Relaxed surfaces of La2Pd4Ge3As (P4mm)

Miller indices refer to the conventional cell with roughly a = 4.4 Å, c = 10.3 Å. A slab's termination, or an adsorbate's site, needn't be the most stable one. Unless it was free, the lattice is the bulk crystal's, which may come from another functional.

A (103) slab (4 As, 12 Ge, 8 La and 16 Pd atoms), relaxed in r2SCAN with the first 20 atoms held:
40
Lattice="4.3686 0 0 0 16.6155 0 0 0 25.0435" pbc="T T F"
Pd 2.184 7.822 10.51
Pd 0 16.126 10.505
As 2.184 5.261 10.777
Ge 0 13.604 10.823
La 0 2.816 11.194
La 2.184 11.094 11.155
Ge 2.184 0.263 11.471
Ge 0 8.622 11.537
Pd 2.184 14.403 11.848
Pd 0 6.099 11.853
Pd 2.184 4.376 13.196
Pd 0 12.68 13.191
As 2.184 1.815 13.462
Ge 0 10.158 13.508
La 2.184 7.648 13.841
La 0 15.986 13.879
Ge 0 5.176 14.222
Ge 2.184 13.433 14.157
Pd 0 2.653 14.538
Pd 2.184 10.957 14.533
As 2.184 8.574 8.118
Ge 0 0.345 8.167
Pd 0 2.829 8.238
Pd 2.184 11.092 8.252
Ge 2.184 3.88 8.541
La 0 6.338 8.603
Ge 0 12.183 8.638
La 2.184 14.563 8.575
Pd 2.184 1.218 9.094
Pd 0 9.51 9.094
Pd 0 9.3 15.933
Pd 2.184 1.018 15.995
As 2.184 14.839 16.343
Ge 0 6.593 16.412
La 2.184 4.174 16.475
La 0 12.528 16.457
Pd 0 15.985 16.744
Pd 2.184 7.677 16.796
Ge 0 1.887 16.93
Ge 2.184 10.146 16.871

A (001) slab (2 As, 6 Ge, 4 La and 8 Pd atoms), relaxed in r2SCAN with the first 10 atoms held:
20
Lattice="4.3686 0 0 0 4.3686 0 0 0 34.7162" pbc="T T F"
La 2.184 2.184 12.878
Ge 0 0 14.159
Pd 2.184 0 15.458
Pd 0 2.184 15.458
Ge 2.184 2.184 16.683
La 0 0 18.033
As 2.184 2.184 19.207
Pd 2.184 0 20.571
Pd 0 2.184 20.571
Ge 0 0 21.873
La 0 0 8.226
As 2.184 2.184 8.747
Pd 2.184 0 10.383
Pd 0 2.184 10.383
Ge 0 0 11.712
La 2.184 2.184 23.002
Ge 0 0 24.381
Pd 2.184 0 25.628
Pd 0 2.184 25.628
Ge 2.184 2.184 26.746

A (104) slab (5 As, 15 Ge, 10 La and 20 Pd atoms), relaxed in r2SCAN with the first 15 atoms held:
50
Lattice="4.3686 0 0 0 20.2403 0 0 0 26.7323" pbc="T T F"
As 2.184 11.39 12.229
Pd 2.184 3.841 12.299
Ge 2.184 6.345 12.254
La 0 8.912 12.318
Pd 2.184 13.965 12.304
Pd 0 1.955 13.401
Pd 0 12.079 13.407
Ge 0 14.621 13.428
La 2.184 17.122 13.378
Ge 0 19.654 13.381
As 2.184 7.619 14.433
Pd 2.184 0.07 14.503
Ge 2.184 2.573 14.459
La 0 5.141 14.522
Pd 2.184 10.193 14.509
As 2.184 18.854 8.016
Pd 2.184 1.161 8.285
La 0 16.706 8.273
Ge 0 2.189 8.723
Pd 0 19.78 8.855
La 2.184 4.479 9.097
Ge 0 6.894 9.079
Pd 0 9.355 9.382
Ge 2.184 10.349 9.8
As 2.184 14.965 9.793
Pd 2.184 7.671 10.046
La 0 12.719 10.258
Pd 2.184 17.56 10.289
La 2.184 0.64 11.144
Ge 0 3.158 11.131
Pd 0 15.834 11.211
Ge 0 18.447 11.198
Pd 0 5.684 11.269
La 2.184 13.281 15.514
Pd 0 8.323 15.591
Ge 0 15.884 15.618
Ge 0 10.859 15.681
Pd 0 18.438 15.679
La 0 1.353 16.598
Pd 2.184 16.627 16.622
Ge 2.184 19.148 16.704
As 2.184 3.644 16.818
Pd 2.184 6.444 16.828
Pd 0 4.725 17.36
La 2.184 9.51 17.712
Ge 0 7.195 17.844
Pd 0 14.523 17.76
Ge 0 11.891 18.044
Pd 2.184 12.866 18.548
Ge 2.184 15.272 18.621

A (102) slab (8 As, 24 Ge, 16 La and 32 Pd atoms), relaxed in r2SCAN with the first 26 atoms held:
80
Lattice="4.3686 0 0 0 26.8812 0 0 0 28.9361" pbc="T T F"
Pd 0 1.525 12.817
La 0 4.901 12.831
Pd 0 8.25 12.821
Pd 0 14.965 12.817
La 0 18.342 12.831
Pd 0 21.69 12.821
Ge 2.184 2.455 13.613
Ge 0 12.558 13.632
Ge 2.184 15.896 13.613
Ge 0 25.999 13.632
Pd 2.184 0.105 14.477
Pd 2.184 6.83 14.481
La 2.184 10.165 14.459
Pd 2.184 13.545 14.477
Pd 2.184 20.27 14.481
La 2.184 23.605 14.459
As 2.184 4.373 15.254
Ge 0 7.819 15.327
As 2.184 17.814 15.254
Ge 0 21.259 15.327
Pd 0 5.41 16.141
Pd 0 12.125 16.137
Pd 0 18.851 16.141
Pd 0 25.566 16.137
La 0 2.061 16.151
La 0 15.502 16.151
La 2.184 2.476 8.153
Ge 0 0.261 8.308
Pd 2.184 12.41 8.289
Pd 2.184 26.009 8.282
Ge 0 13.475 8.661
As 2.184 9.929 8.756
As 2.184 23.484 8.843
Pd 0 24.607 9.304
Pd 0 11.036 9.417
La 0 7.817 9.618
La 0 21.351 9.637
Pd 0 4.318 9.758
Ge 2.184 5.405 9.936
Pd 0 17.814 9.92
Ge 2.184 18.886 9.967
Ge 0 1.875 10.348
Ge 0 15.381 10.35
Pd 2.184 2.991 11.135
La 2.184 13.005 11.141
Pd 2.184 16.41 11.093
La 2.184 26.424 11.137
Pd 2.184 9.617 11.269
Pd 2.184 23.027 11.364
As 2.184 7.137 11.899
As 2.184 20.555 11.929
Ge 0 24.12 11.924
Ge 0 10.661 11.963
Ge 2.184 13.099 16.948
Ge 0 9.699 16.985
Ge 0 23.154 16.981
Ge 2.184 26.545 16.959
Pd 2.184 10.702 17.701
Pd 2.184 24.144 17.709
Pd 2.184 3.935 17.799
La 2.184 7.287 17.753
La 2.184 20.731 17.79
Pd 2.184 17.424 17.906
Ge 0 5.049 18.622
Ge 0 18.446 18.643
As 2.184 14.811 18.847
As 2.184 1.403 18.935
Pd 0 15.962 18.984
Pd 0 2.584 19.208
La 0 12.542 19.335
La 0 26.047 19.348
Pd 0 9.244 19.523
Pd 0 22.78 19.503
Ge 2.184 10.266 20.162
Ge 2.184 23.799 20.182
Ge 0 20.332 20.335
Ge 0 6.683 20.603
Pd 2.184 7.829 20.656
Pd 2.184 21.382 20.692
La 2.184 4.392 20.75
